Relaxed structures from a DFT study of interstitial H in amorphous Ga-Zn oxide (Ga:Zn = 2:1)

They can include metastable forms and reference structures, such as a clean host or a free molecule. Learned potentials proposed many of the starting structures, and made any amorphous part.

A periodic cell (Ga48HO96Zn24, charge -1), relaxed in HSE06:
169
Lattice="12.9388 0 0 0 12.9388 0 0 0 12.9388" pbc="T T T"
Zn 0.568 2.884 0.129
O 7.41 1.225 0.195
Zn 10.265 3.385 0.212
O 3.845 5.385 0.202
O 1.292 8.786 0.192
Ga 5.483 4.527 0.29
O 4.319 8.299 0.296
O 8.951 4.786 0.464
Ga 9.15 0.843 0.587
O 6.957 9.393 0.822
Ga 5.177 9.86 0.752
O 11.752 10.141 1.095
O 6.141 5.99 1.189
Ga 10.059 6.093 1.246
Ga 0.995 7.332 1.272
O 5.305 3.076 1.382
Ga 4.399 6.843 1.416
Ga 6.254 1.55 1.534
H 4.012 0.563 1.585
Ga 10.488 11.531 1.622
O 1.812 12.359 1.649
O 10.225 1.999 1.708
O 9.748 7.836 1.68
O 4.879 0.323 1.93
O 0.475 2.52 2.017
O 2.574 7.034 2.149
O 8.881 12.563 2.101
Zn 8.233 8.938 2.224
Ga 11.893 1.52 2.329
Ga 11.232 8.825 2.349
O 10.745 4.933 2.443
O 12.495 7.456 2.353
O 11.9 12.599 2.353
O 4.67 10.137 2.479
O 9.773 10.195 2.743
Zn 2.921 10.818 2.753
O 2.936 4.136 2.949
Zn 6.632 5.615 3.032
Ga 0.578 11.988 2.998
O 7.133 1.443 3.215
O 1.111 10.219 3.232
Zn 4.541 3.297 3.291
Ga 1.211 3.586 3.315
O 4.816 6.626 3.302
Ga 2.654 5.883 3.582
Ga 7.824 12.641 3.577
O 0.861 5.308 3.747
O 8.318 6.21 3.714
Zn 9.727 1.787 3.923
Ga 9.641 4.943 3.889
O 7.254 8.966 3.874
Zn 4.772 0.018 3.969
Ga 5.747 9.986 4.009
O 11.644 1.857 4.135
O 6.075 4.119 4.089
Zn 12.404 6.529 4.189
O 11.618 9.151 4.225
O 6.355 11.742 4.163
O 3.273 11.879 4.34
O 8.935 3.363 4.576
Zn 10.052 10.121 4.637
O 4.833 1.816 4.712
Ga 6.716 2.567 4.719
Ga 0.463 9.319 4.723
O 0.68 12.744 4.688
O 8.996 0.239 4.905
O 1.302 2.767 4.955
Ga 4.795 7.191 5.05
Zn 7.792 7.535 5.048
O 10.853 5.756 5.076
O 4.721 9.028 5.231
Ga 0.063 1.399 5.283
O 3.186 6.294 5.333
O 0.734 7.621 5.381
Ga 2.189 11.858 5.822
O 6.252 6.77 6.067
O 0.951 10.45 6.092
O 9.154 10.694 6.129
Zn 3.801 1.748 6.354
O 7.226 2.263 6.446
O 9.242 7.942 6.418
Ga 9.909 6.227 6.524
Zn 8.954 3.246 6.586
Ga 1.915 6.715 6.632
Ga 9.091 12.482 6.597
Ga 1.169 3.558 6.661
O 8.444 5.11 6.715
O 2.243 0.567 6.792
O 12.706 2.284 6.933
O 2.93 3.319 7.138
O 0.64 5.288 7.086
Zn 4.159 9.346 7.092
O 3.542 11.143 7.053
Ga 6.834 5.665 7.42
Ga 9.255 9.445 7.485
O 10.626 12.754 7.514
O 2.457 8.254 7.601
Zn 0.906 9.371 7.668
O 7.615 12.623 7.731
O 4.958 0.92 7.806
Ga 6.754 1.343 7.951
O 9.852 2.458 8.021
Ga 11.422 1.458 8.133
O 10.707 5.702 8.088
O 5.707 4.47 8.233
O 3.03 5.9 8.199
Ga 4.17 12.274 8.32
Ga 3.849 4.302 8.389
O 12.822 0.104 8.474
Ga 1.564 0.692 8.517
Ga 12.498 5.974 8.476
O 12.807 7.755 8.454
O 4.899 8.247 8.532
O 7.786 9.745 8.51
O 10.723 9.97 8.454
O 7.679 6.621 8.803
Ga 11.665 11.63 8.774
Ga 3.341 7.483 9.147
Zn 6.698 8.227 9.149
Ga 7.275 11.394 9.112
O 0.173 10.35 9.178
O 5.407 11.28 9.306
Ga 9.375 6.12 9.367
O 1.524 2.227 9.531
Ga 11.788 8.846 9.525
O 2.725 12.514 9.467
O 7.266 2.046 9.612
Zn 9.379 2.708 9.943
O 10.314 7.589 9.94
O 11.516 2.018 9.959
O 4.065 3.401 10.045
Zn 6.053 3.525 10.025
O 12.769 5.206 10.122
Zn 1.752 10.95 10.19
Zn 12.933 3.254 10.308
O 9.093 4.659 10.438
O 3.129 9.505 10.361
O 11.01 12.16 10.427
Ga 4.833 10.154 10.685
O 7.868 12.084 10.662
O 2.839 6.828 10.826
Ga 2.799 2.333 10.871
O 6.252 9.014 10.896
Zn 6.798 0.723 11.22
Ga 11.309 0.763 11.421
O 11.867 9.009 11.372
Zn 9.511 11.344 11.363
O 6.471 4.442 11.688
Ga 10.204 8.041 11.744
O 1.852 3.662 11.799
Zn 4.577 0.08 11.882
O 9.789 1.835 11.903
Ga 8.085 5.297 11.889
Ga 12.343 5.569 11.908
O 8.337 7.12 11.868
O 0.921 11.329 11.928
Ga 2.475 5.413 11.953
Zn 2.812 8.44 11.996
O 9.184 9.56 11.976
O 2.781 0.92 12.121
Ga 7.53 8.764 12.151
O 4.654 11.015 12.337
O 11.977 3.837 12.352
O 12.821 1.048 12.548
O 11.033 6.605 12.615
Ga 12.888 9.921 12.605
O 0.934 6.019 12.849
O 10.251 12.392 12.915
Ga 1.351 12.856 12.857
